Relaxed structures: R3m NiS(11-20) on Fdd2 PtF4(010)

6 cells of NiS(11-20) on 4 of PtF4(010), with [0001] along [10-3]; the film is strained by +3.6% and −3.6% in the plane and −0.1% along its normal. The learned potential PET-MAD placed the film on the substrate, for up to three pairs of terminations. DFT then relaxed up to 6 Å on each side of the interface, with the rest of the substrate held and the rest of the film rigid, and the same atoms of each slab alone.

The interface (128 F, 54 Ni, 32 Pt and 54 S atoms), relaxed in r2SCAN+rVV10:
268
Lattice="-0.3049 9.4936 0 -10.7665 0 0 0 0 48" pbc="T T F"
F -6.377 0.102 6.954
F -0.994 0.102 6.954
F -9.221 4.849 6.954
F -3.838 4.849 6.954
F -9.19 0.105 7.646
F -3.807 0.105 7.646
F -6.651 4.852 7.646
F -1.268 4.852 7.646
Pt -5.421 0.374 8.543
Pt -0.038 0.374 8.543
Pt -8.265 5.121 8.543
Pt -2.882 5.121 8.543
F -8.498 3.351 9.088
F -3.114 3.351 9.088
F -5.958 8.098 9.088
F -0.575 8.098 9.088
F -7.185 0.845 9.429
F -1.802 0.845 9.429
F -10.029 5.592 9.429
F -4.646 5.592 9.429
F -5.856 3.162 10.078
F -0.473 3.162 10.078
F -8.701 7.909 10.078
F -3.317 7.909 10.078
F -9.816 0.809 10.237
F -4.433 0.809 10.237
F -7.277 5.556 10.237
F -1.894 5.556 10.237
Pt -8.099 0.053 10.976
Pt -2.716 0.053 10.976
Pt -5.56 4.8 10.976
Pt -0.177 4.8 10.976
F -9.313 4.2 11.701
F -3.929 4.2 11.701
F -6.773 8.947 11.701
F -1.39 8.947 11.701
F -7.865 1.873 11.837
F -2.482 1.873 11.837
F -10.71 6.619 11.837
F -5.326 6.619 11.837
F -10.596 1.864 12.604
F -5.213 1.864 12.604
F -6.582 4.224 12.557
F -1.198 4.224 12.557
F -8.057 6.611 12.604
F -2.673 6.611 12.604
F -9.426 8.971 12.557
F -4.043 8.971 12.557
Pt -6.82 2.399 13.412
Pt -1.437 2.399 13.412
Pt -9.665 7.145 13.412
Pt -4.281 7.145 13.412
F -7.142 0.72 14.215
F -1.758 0.72 14.215
F -8.556 3.076 14.225
F -3.173 3.076 14.225
F -9.986 5.466 14.215
F -4.603 5.466 14.215
F -6.017 7.823 14.225
F -0.634 7.823 14.225
F -9.833 0.72 15.008
F -4.45 0.72 15.008
F -5.864 3.076 14.998
F -0.481 3.076 14.998
F -7.294 5.466 15.008
F -1.911 5.466 15.008
F -8.708 7.823 14.998
F -3.325 7.823 14.998
Pt -9.512 2.399 15.811
Pt -4.129 2.399 15.811
Pt -6.973 7.145 15.811
Pt -1.59 7.145 15.811
F -7.88 1.89 16.614
F -2.497 1.89 16.614
F -9.29 4.248 16.624
F -3.907 4.248 16.624
F -10.724 6.637 16.614
F -5.341 6.637 16.614
F -6.751 8.995 16.624
F -1.368 8.995 16.624
F -10.56 1.875 17.397
F -5.177 1.875 17.397
F -6.61 4.263 17.407
F -1.227 4.263 17.407
F -8.021 6.622 17.397
F -2.638 6.622 17.397
F -9.454 9.01 17.407
F -4.071 9.01 17.407
Pt -5.398 0.025 18.21
Pt -0.015 0.025 18.21
Pt -8.242 4.772 18.21
Pt -2.859 4.772 18.21
F -7.134 0.702 19.023
F -1.751 0.702 19.023
F -8.564 3.093 19.013
F -3.18 3.093 19.013
F -9.978 5.449 19.023
F -4.595 5.449 19.023
F -6.025 7.84 19.013
F -0.641 7.84 19.013
F -9.825 0.702 19.796
F -4.442 0.702 19.796
F -5.872 3.093 19.806
F -0.489 3.093 19.806
F -7.286 5.449 19.796
F -1.903 5.449 19.796
F -8.716 7.84 19.806
F -3.333 7.84 19.806
Pt -8.09 0.025 20.609
Pt -2.707 0.025 20.609
Pt -5.551 4.772 20.609
Pt -0.168 4.772 20.609
F -2.665 1.918 21.309
F -3.897 4.26 21.31
F -7.888 1.863 21.396
F -9.321 4.252 21.407
F -6.775 9.056 21.43
F -10.599 6.566 21.531
F -1.435 8.938 21.452
F -5.268 6.548 21.568
F -6.577 4.194 22.233
F -1.152 4.311 22.215
F -7.835 6.651 22.225
F -9.406 8.899 22.197
F -3.988 8.929 22.19
F -0.261 1.798 22.393
F -5.253 1.835 22.487
F -2.639 6.348 22.647
Pt -1.867 2.583 22.971
Pt -6.972 2.378 23.06
Pt -9.457 7.007 23.095
Pt -4.197 7.211 23.236
F -3.5 3.639 23.542
F -8.841 2.911 23.606
F -5.94 8.095 23.674
F -2.714 1.143 23.826
F -7.427 0.611 23.94
F -0.532 7.173 23.948
F -9.587 5.333 24.001
F -0.548 0.203 24.348
F -5.095 5.694 24.279
F -1.032 3.319 24.547
F -6.129 2.982 24.729
F -8.309 7.422 24.699
F -3.027 7.89 24.944
Pt -4.481 4.041 25.181
Pt -6.9 8.821 25.248
Pt -9.936 3.061 25.274
Pt -1.06 8.231 25.508
F -5.205 0.493 25.717
F -2.988 5.033 25.774
F -3.861 2.443 25.994
F -10.047 8.631 25.984
F -8.262 3.026 26.186
F -6.187 7.605 26.63
F -7.482 0.198 26.686
F -5.651 4.567 26.672
F -0.411 3.127 26.833
F -1.025 6.673 26.833
F -1.411 9.361 27.07
S -3.673 0.042 28.2
S -9.144 4.835 28.243
S -9.076 1.581 28.289
S -3.775 6.409 28.262
S -9.21 7.915 28.307
S -3.57 3.218 28.384
Ni -5.479 7.888 28.538
Ni -5.216 1.578 28.635
Ni -5.291 4.74 28.602
Ni -10.824 6.396 28.567
Ni -10.917 9.461 28.63
Ni -10.664 3.179 28.652
S -6.441 3.115 29.693
S -6.558 6.27 29.726
S -6.664 9.452 29.721
Ni -8.538 0.065 29.838
S -1.007 1.546 29.797
Ni -8.607 3.245 29.826
S -1.115 4.734 29.756
Ni -8.746 6.387 29.839
S -1.238 7.875 29.847
Ni -3.415 8.019 29.822
Ni -3.167 1.631 29.874
Ni -3.282 4.854 29.892
Ni -5.451 4.677 31.038
Ni -5.561 7.858 31.014
Ni -5.343 1.527 31.071
Ni -10.757 3.116 31.058
Ni -10.879 6.276 31.051
Ni -10.972 9.454 31.079
S -3.658 0.14 31.423
S -9.054 1.741 31.408
S -3.753 3.318 31.432
S -9.191 4.884 31.428
S -3.853 6.499 31.411
S -9.279 8.052 31.425
S -6.359 0.937 32.971
S -1.018 2.527 32.974
S -6.457 4.104 32.966
S -1.126 5.689 32.97
S -6.565 7.265 32.958
S -1.223 8.859 32.98
Ni -2.619 0.712 33.319
Ni -8.053 2.295 33.319
Ni -2.721 3.877 33.319
Ni -8.155 5.459 33.319
Ni -2.822 7.041 33.319
Ni -8.256 8.624 33.319
S -9.077 0.682 34.559
Ni -0.489 0.911 34.56
S -3.745 2.264 34.559
Ni -5.923 2.494 34.56
S -9.179 3.847 34.559
Ni -0.591 4.076 34.56
S -3.847 5.429 34.559
Ni -6.025 5.658 34.56
S -9.281 7.011 34.559
Ni -0.692 7.24 34.56
S -3.948 8.594 34.559
Ni -6.127 8.823 34.56
Ni -2.619 0.715 35.801
Ni -8.053 2.297 35.801
Ni -2.721 3.879 35.801
Ni -8.155 5.462 35.801
Ni -2.823 7.044 35.801
Ni -8.257 8.626 35.801
S -6.357 0.944 36.139
S -1.025 2.526 36.139
S -6.459 4.109 36.139
S -1.127 5.691 36.139
S -6.561 7.273 36.139
S -1.228 8.855 36.139
S -3.625 0.134 37.731
S -9.059 1.716 37.731
S -3.727 3.299 37.731
S -9.161 4.881 37.731
S -3.828 6.463 37.731
S -9.262 8.046 37.731
Ni -5.308 1.517 37.997
Ni -10.742 3.099 37.997
Ni -5.409 4.681 37.997
Ni -10.844 6.263 37.997
Ni -5.511 7.846 37.997
Ni -10.945 9.428 37.997
Ni -8.541 0.078 39.296
Ni -3.209 1.661 39.296
Ni -8.643 3.243 39.296
Ni -3.31 4.825 39.296
Ni -8.744 6.407 39.296
Ni -3.412 7.99 39.296
S -1.044 1.563 39.374
S -6.478 3.146 39.374
S -1.146 4.728 39.374
S -6.58 6.31 39.374
S -1.248 7.893 39.374
S -6.682 9.475 39.374
Ni -10.635 0.014 40.428
Ni -5.302 1.597 40.428
Ni -10.736 3.179 40.428
Ni -5.404 4.761 40.428
Ni -10.838 6.343 40.428
Ni -5.505 7.926 40.428
S -3.759 0.053 40.968
S -9.193 1.636 40.968
S -3.86 3.218 40.968
S -9.294 4.8 40.968
S -3.962 6.383 40.968
S -9.396 7.965 40.968

The strained slab of R3m NiS(11-20) alone (54 Ni and 54 S atoms), relaxed in r2SCAN+rVV10:
108
Lattice="-0.3049 9.4936 0 -10.7665 0 0 0 0 25.92" pbc="T T F"
S -3.737 0.029 6.557
S -9.171 1.611 6.557
S -3.839 3.194 6.557
S -9.273 4.776 6.557
S -3.94 6.358 6.557
S -9.374 7.941 6.557
Ni -5.297 1.562 7.063
Ni -10.731 3.144 7.063
Ni -5.399 4.726 7.063
Ni -10.833 6.309 7.063
Ni -5.5 7.891 7.063
Ni -10.934 9.473 7.063
S -1.05 1.536 8.098
S -6.484 3.119 8.098
S -1.152 4.701 8.098
S -6.586 6.283 8.098
S -1.254 7.865 8.098
S -6.688 9.448 8.098
Ni -8.549 0.064 8.247
Ni -3.216 1.646 8.247
Ni -8.651 3.228 8.247
Ni -3.318 4.81 8.247
Ni -8.752 6.393 8.247
Ni -3.42 7.975 8.247
Ni -5.313 1.499 9.512
Ni -10.748 3.082 9.512
Ni -5.415 4.663 9.512
Ni -10.849 6.246 9.512
Ni -5.517 7.828 9.512
Ni -10.951 9.411 9.512
S -3.644 0.11 9.794
S -9.078 1.693 9.794
S -3.745 3.275 9.794
S -9.18 4.857 9.794
S -3.847 6.439 9.794
S -9.281 8.022 9.794
S -6.366 0.885 11.373
S -1.033 2.468 11.373
S -6.467 4.05 11.373
S -1.135 5.632 11.373
S -6.569 7.214 11.373
S -1.236 8.797 11.373
Ni -2.635 0.657 11.718
Ni -8.069 2.24 11.718
Ni -2.736 3.822 11.718
Ni -8.17 5.404 11.718
Ni -2.838 6.987 11.718
Ni -8.272 8.569 11.718
S -9.093 0.627 12.958
Ni -0.505 0.856 12.959
S -3.761 2.209 12.958
Ni -5.939 2.439 12.959
S -9.195 3.792 12.958
Ni -0.607 4.021 12.959
S -3.862 5.374 12.958
Ni -6.041 5.603 12.959
S -9.296 6.956 12.958
Ni -0.708 7.186 12.959
S -3.964 8.539 12.958
Ni -6.142 8.768 12.959
Ni -2.635 0.66 14.2
Ni -8.069 2.242 14.2
Ni -2.737 3.824 14.2
Ni -8.171 5.407 14.2
Ni -2.838 6.989 14.2
Ni -8.273 8.571 14.2
S -6.373 0.889 14.538
S -1.041 2.471 14.538
S -6.475 4.054 14.538
S -1.142 5.636 14.538
S -6.576 7.218 14.538
S -1.244 8.8 14.538
S -3.641 0.079 16.13
S -9.075 1.661 16.13
S -3.742 3.244 16.13
S -9.176 4.826 16.13
S -3.844 6.408 16.13
S -9.278 7.991 16.13
Ni -5.323 1.462 16.396
Ni -10.758 3.044 16.396
Ni -5.425 4.626 16.396
Ni -10.859 6.209 16.396
Ni -5.527 7.791 16.396
Ni -10.961 9.373 16.396
Ni -8.557 0.024 17.695
Ni -3.224 1.606 17.695
Ni -8.659 3.188 17.695
Ni -3.326 4.77 17.695
Ni -8.76 6.353 17.695
Ni -3.428 7.935 17.695
S -1.06 1.509 17.773
S -6.494 3.091 17.773
S -1.162 4.673 17.773
S -6.596 6.255 17.773
S -1.263 7.838 17.773
S -6.697 9.42 17.773
Ni -5.318 1.542 18.827
Ni -10.752 3.124 18.827
Ni -5.42 4.706 18.827
Ni -10.854 6.288 18.827
Ni -5.521 7.871 18.827
Ni -10.955 9.453 18.827
S -9.209 1.581 19.367
S -3.876 3.163 19.367
S -9.31 4.745 19.367
S -3.978 6.328 19.367
S -9.412 7.91 19.367
S -4.079 9.492 19.367

The interface (128 F, 54 Ni, 32 Pt and 54 S atoms), relaxed in r2SCAN+rVV10:
268
Lattice="-0.3049 9.4936 0 -10.7665 0 0 0 0 48" pbc="T T F"
F -6.377 0.102 7.023
F -0.994 0.102 7.023
F -9.221 4.849 7.023
F -3.838 4.849 7.023
F -9.19 0.105 7.715
F -3.807 0.105 7.715
F -6.651 4.852 7.715
F -1.268 4.852 7.715
Pt -5.421 0.374 8.611
Pt -0.038 0.374 8.611
Pt -8.265 5.121 8.611
Pt -2.882 5.121 8.611
F -8.498 3.351 9.156
F -3.114 3.351 9.156
F -5.958 8.098 9.156
F -0.575 8.098 9.156
F -7.185 0.845 9.498
F -1.802 0.845 9.498
F -10.029 5.592 9.498
F -4.646 5.592 9.498
F -5.856 3.162 10.147
F -0.473 3.162 10.147
F -8.701 7.909 10.147
F -3.317 7.909 10.147
F -9.816 0.809 10.306
F -4.433 0.809 10.306
F -7.277 5.556 10.306
F -1.894 5.556 10.306
Pt -8.099 0.053 11.044
Pt -2.716 0.053 11.044
Pt -5.56 4.8 11.044
Pt -0.177 4.8 11.044
F -9.313 4.2 11.77
F -3.929 4.2 11.77
F -6.773 8.947 11.77
F -1.39 8.947 11.77
F -7.865 1.873 11.906
F -2.482 1.873 11.906
F -10.71 6.619 11.906
F -5.326 6.619 11.906
F -6.582 4.224 12.625
F -1.198 4.224 12.625
F -9.426 8.971 12.625
F -4.043 8.971 12.625
F -10.596 1.864 12.672
F -5.213 1.864 12.672
F -8.057 6.611 12.672
F -2.673 6.611 12.672
Pt -6.82 2.399 13.481
Pt -1.437 2.399 13.481
Pt -9.665 7.145 13.481
Pt -4.281 7.145 13.481
F -7.142 0.72 14.284
F -1.758 0.72 14.284
F -8.556 3.076 14.294
F -3.173 3.076 14.294
F -9.986 5.466 14.284
F -4.603 5.466 14.284
F -6.017 7.823 14.294
F -0.634 7.823 14.294
F -9.833 0.72 15.077
F -4.45 0.72 15.077
F -5.864 3.076 15.067
F -0.481 3.076 15.067
F -7.294 5.466 15.077
F -1.911 5.466 15.077
F -8.708 7.823 15.067
F -3.325 7.823 15.067
Pt -9.512 2.399 15.88
Pt -4.129 2.399 15.88
Pt -6.973 7.145 15.88
Pt -1.59 7.145 15.88
F -7.88 1.89 16.683
F -2.497 1.89 16.683
F -9.29 4.248 16.693
F -3.907 4.248 16.693
F -10.724 6.637 16.683
F -5.341 6.637 16.683
F -6.751 8.995 16.693
F -1.368 8.995 16.693
F -10.56 1.875 17.466
F -5.177 1.875 17.466
F -6.61 4.263 17.476
F -1.227 4.263 17.476
F -8.021 6.622 17.466
F -2.638 6.622 17.466
F -9.454 9.01 17.476
F -4.071 9.01 17.476
Pt -5.398 0.025 18.279
Pt -0.015 0.025 18.279
Pt -8.242 4.772 18.279
Pt -2.859 4.772 18.279
F -7.134 0.702 19.092
F -1.751 0.702 19.092
F -8.564 3.093 19.081
F -3.18 3.093 19.081
F -9.978 5.449 19.092
F -4.595 5.449 19.092
F -6.025 7.84 19.081
F -0.641 7.84 19.081
F -9.825 0.702 19.865
F -4.442 0.702 19.865
F -5.872 3.093 19.875
F -0.489 3.093 19.875
F -7.286 5.449 19.865
F -1.903 5.449 19.865
F -8.716 7.84 19.875
F -3.333 7.84 19.875
Pt -8.09 0.025 20.678
Pt -2.707 0.025 20.678
Pt -5.551 4.772 20.678
Pt -0.168 4.772 20.678
F -2.427 1.84 21.529
F -7.888 1.861 21.533
F -9.327 4.238 21.489
F -3.948 4.246 21.495
F -10.712 6.604 21.543
F -5.352 6.619 21.466
F -6.789 8.984 21.489
F -1.406 9 21.503
F -2.692 6.623 22.235
F -4.085 9.009 22.238
F -5.257 1.821 22.251
F -1.143 4.17 22.266
F -6.591 4.254 22.253
F -8.03 6.622 22.289
F -9.442 8.986 22.256
F -10.441 1.74 22.426
Pt -4.307 7.158 23.03
Pt -1.335 2.322 23.117
Pt -6.824 2.434 23.096
Pt -9.638 7.156 23.096
F -3.103 2.973 23.792
F -4.519 5.502 23.92
F -5.992 7.895 23.876
F -0.579 7.91 23.925
F -1.663 0.706 24.027
F -7.141 0.784 23.956
F -9.862 5.504 23.954
F -8.384 3.184 24.149
F -1.665 5.439 24.404
F -5.865 3.118 24.639
F -7.136 5.476 24.601
F -3.34 7.825 24.592
F -0.283 2.884 24.674
F -8.641 7.825 24.672
Pt -1.662 7.057 25.37
Pt -9.376 2.104 25.513
Pt -4.074 3.236 25.489
Pt -6.902 7.135 25.467
F -10.547 0.681 26.308
F -10.873 6.428 26.334
F -2.271 3.401 26.37
F -5.346 6.538 26.399
F -7.754 1.717 26.501
F -1.953 8.662 26.547
F -6.704 8.84 26.493
F -5.441 3.685 26.91
F -2.502 6.145 26.861
F -7.709 6.358 27.044
Ni -0.684 9.235 27.884
Ni -1.497 2.757 28.048
S -10.082 2.81 28.095
Ni -0.872 5.873 28.07
S -3.893 2.08 28.379
Ni -6.023 2.556 28.363
Ni -6.198 5.837 28.391
S -4.23 8.521 28.368
Ni -6.35 8.951 28.445
S -9.478 9.183 28.467
S -4.184 5.353 28.646
S -9.682 5.845 28.658
Ni -8.783 1.579 29.361
Ni -8.934 4.03 29.416
Ni -2.913 0.54 29.525
Ni -3.16 7.01 29.53
Ni -3.136 3.749 29.646
Ni -8.865 7.527 29.587
S -6.649 1.129 29.729
S -6.794 4.221 29.668
S -6.763 7.43 29.809
S -1.585 8.637 29.755
S -1.692 5.483 29.96
S -1.647 2.276 30.071
S -9.584 1.203 31.4
S -9.703 4.277 31.43
S -4.225 3.051 31.5
S -4.257 6.221 31.52
S -9.781 7.496 31.471
S -4.351 9.374 31.485
Ni -5.769 1.268 31.768
Ni -0.471 2.69 31.844
Ni -5.912 4.435 31.769
Ni -0.568 5.854 31.828
Ni -5.941 7.608 31.814
Ni -0.652 9.031 31.775
Ni -9.106 2.839 33.027
S -6.938 2.755 32.991
S -7.04 5.919 32.99
Ni -9.201 6.003 33.014
S -1.69 7.484 33.042
S -7.133 9.095 32.983
Ni -9.306 9.185 33.002
S -1.501 1.129 33.075
Ni -3.673 1.389 33.071
S -1.608 4.305 33.085
Ni -3.782 4.548 33.071
Ni -3.855 7.724 33.092
Ni -5.808 1.165 34.288
Ni -0.475 2.748 34.288
Ni -5.909 4.33 34.288
Ni -0.577 5.912 34.288
Ni -6.011 7.494 34.288
Ni -0.678 9.076 34.288
S -9.546 1.395 34.627
S -4.213 2.977 34.627
S -9.647 4.559 34.627
S -4.315 6.141 34.627
S -9.749 7.724 34.627
S -4.416 9.306 34.627
S -6.829 0.602 36.195
S -1.497 2.184 36.195
S -6.931 3.766 36.195
S -1.598 5.348 36.195
S -7.032 6.931 36.195
S -1.7 8.513 36.195
Ni -3.073 0.417 36.538
Ni -8.507 1.999 36.538
Ni -3.174 3.581 36.538
Ni -8.608 5.163 36.538
Ni -3.276 6.746 36.538
Ni -8.71 8.328 36.538
S -9.539 0.418 37.736
S -4.207 2 37.736
S -9.64 3.583 37.736
S -4.308 5.165 37.736
S -9.742 6.747 37.736
S -4.41 8.329 37.736
Ni -0.951 0.524 37.766
Ni -6.385 2.106 37.766
Ni -1.053 3.688 37.766
Ni -6.487 5.271 37.766
Ni -1.155 6.853 37.766
Ni -6.589 8.435 37.766
Ni -3.131 0.454 39.041
Ni -8.565 2.036 39.041
Ni -3.233 3.618 39.041
Ni -8.667 5.2 39.041
Ni -3.335 6.783 39.041
Ni -8.769 8.365 39.041
S -6.837 0.458 39.421
S -1.505 2.04 39.421
S -6.939 3.622 39.421
S -1.607 5.205 39.421
S -7.041 6.787 39.421
S -1.708 8.369 39.421
Ni -0.114 0.475 40.333
Ni -5.548 2.057 40.333
Ni -0.215 3.639 40.333
Ni -5.649 5.221 40.333
Ni -0.317 6.804 40.333
Ni -5.751 8.386 40.333
S -4.203 0.506 40.984
S -9.637 2.089 40.984
S -4.304 3.671 40.984
S -9.739 5.253 40.984
S -4.406 6.836 40.984
S -9.84 8.418 40.984

The strained slab of R3m NiS(11-20) alone (54 Ni and 54 S atoms), relaxed in r2SCAN+rVV10:
108
Lattice="-0.3049 9.4936 0 -10.7665 0 0 0 0 26.88" pbc="T T F"
S -3.746 2.626 6.834
S -3.868 5.794 6.862
S -3.97 8.95 6.869
S -9.574 2.805 7.025
S -9.592 5.964 7.13
S -9.696 9.147 7.131
Ni -0.128 1.169 7.708
Ni -0.225 4.357 7.715
Ni -0.303 7.513 7.736
Ni -2.64 1.084 7.861
Ni -2.743 4.247 7.862
Ni -2.828 7.41 7.858
Ni -8.645 1.343 8.45
Ni -8.734 4.323 8.449
Ni -5.125 2.831 8.495
Ni -5.241 5.985 8.528
Ni -8.815 7.578 8.467
Ni -5.35 9.206 8.52
S -6.548 1.253 8.698
S -6.636 4.375 8.699
S -6.72 7.567 8.703
S -1.391 2.712 8.768
S -1.492 5.875 8.776
S -1.596 9.04 8.777
S -9.502 1.256 10.447
S -9.601 4.403 10.444
S -9.691 7.577 10.448
S -4.125 2.896 10.501
S -4.218 6.059 10.507
S -4.322 9.224 10.504
Ni -5.724 1.248 10.782
Ni -0.427 2.789 10.798
Ni -5.826 4.415 10.789
Ni -0.522 5.957 10.797
Ni -5.92 7.578 10.794
Ni -0.624 9.118 10.797
S -1.463 1.18 12.025
S -6.897 2.772 11.99
Ni -9.066 2.885 12.025
S -1.563 4.345 12.024
S -6.999 5.936 11.992
Ni -9.165 6.048 12.021
S -1.662 7.509 12.024
S -7.1 9.1 11.992
Ni -9.266 9.214 12.021
Ni -3.638 1.332 12.064
Ni -3.737 4.494 12.065
Ni -3.835 7.66 12.068
Ni -5.777 1.175 13.284
Ni -0.445 2.758 13.284
Ni -5.879 4.34 13.284
Ni -0.546 5.922 13.284
Ni -5.981 7.505 13.284
Ni -0.648 9.087 13.284
S -9.515 1.405 13.622
S -4.183 2.987 13.622
S -9.617 4.569 13.622
S -4.284 6.152 13.622
S -9.719 7.734 13.622
S -4.386 9.316 13.622
S -6.799 0.612 15.191
S -1.466 2.194 15.191
S -6.9 3.776 15.191
S -1.568 5.359 15.191
S -7.002 6.941 15.191
S -1.67 8.523 15.191
Ni -3.042 0.427 15.534
Ni -8.476 2.009 15.534
Ni -3.144 3.591 15.534
Ni -8.578 5.174 15.534
Ni -3.246 6.756 15.534
Ni -8.68 8.338 15.534
S -9.509 0.428 16.732
S -4.176 2.01 16.732
S -9.61 3.593 16.732
S -4.278 5.175 16.732
S -9.712 6.757 16.732
S -4.379 8.339 16.732
Ni -0.921 0.534 16.762
Ni -6.355 2.116 16.762
Ni -1.022 3.699 16.762
Ni -6.457 5.281 16.762
Ni -1.124 6.863 16.762
Ni -6.558 8.446 16.762
Ni -3.101 0.464 18.037
Ni -8.535 2.046 18.037
Ni -3.203 3.628 18.037
Ni -8.637 5.211 18.037
Ni -3.304 6.793 18.037
Ni -8.738 8.375 18.037
S -6.807 0.468 18.417
S -1.475 2.05 18.417
S -6.909 3.632 18.417
S -1.576 5.215 18.417
S -7.01 6.797 18.417
S -1.678 8.379 18.417
Ni -0.083 0.485 19.329
Ni -5.517 2.067 19.329
Ni -0.185 3.649 19.329
Ni -5.619 5.232 19.329
Ni -0.287 6.814 19.329
Ni -5.721 8.396 19.329
S -4.173 0.517 19.98
S -9.607 2.099 19.98
S -4.274 3.681 19.98
S -9.708 5.263 19.98
S -4.376 6.846 19.98
S -9.81 8.428 19.98
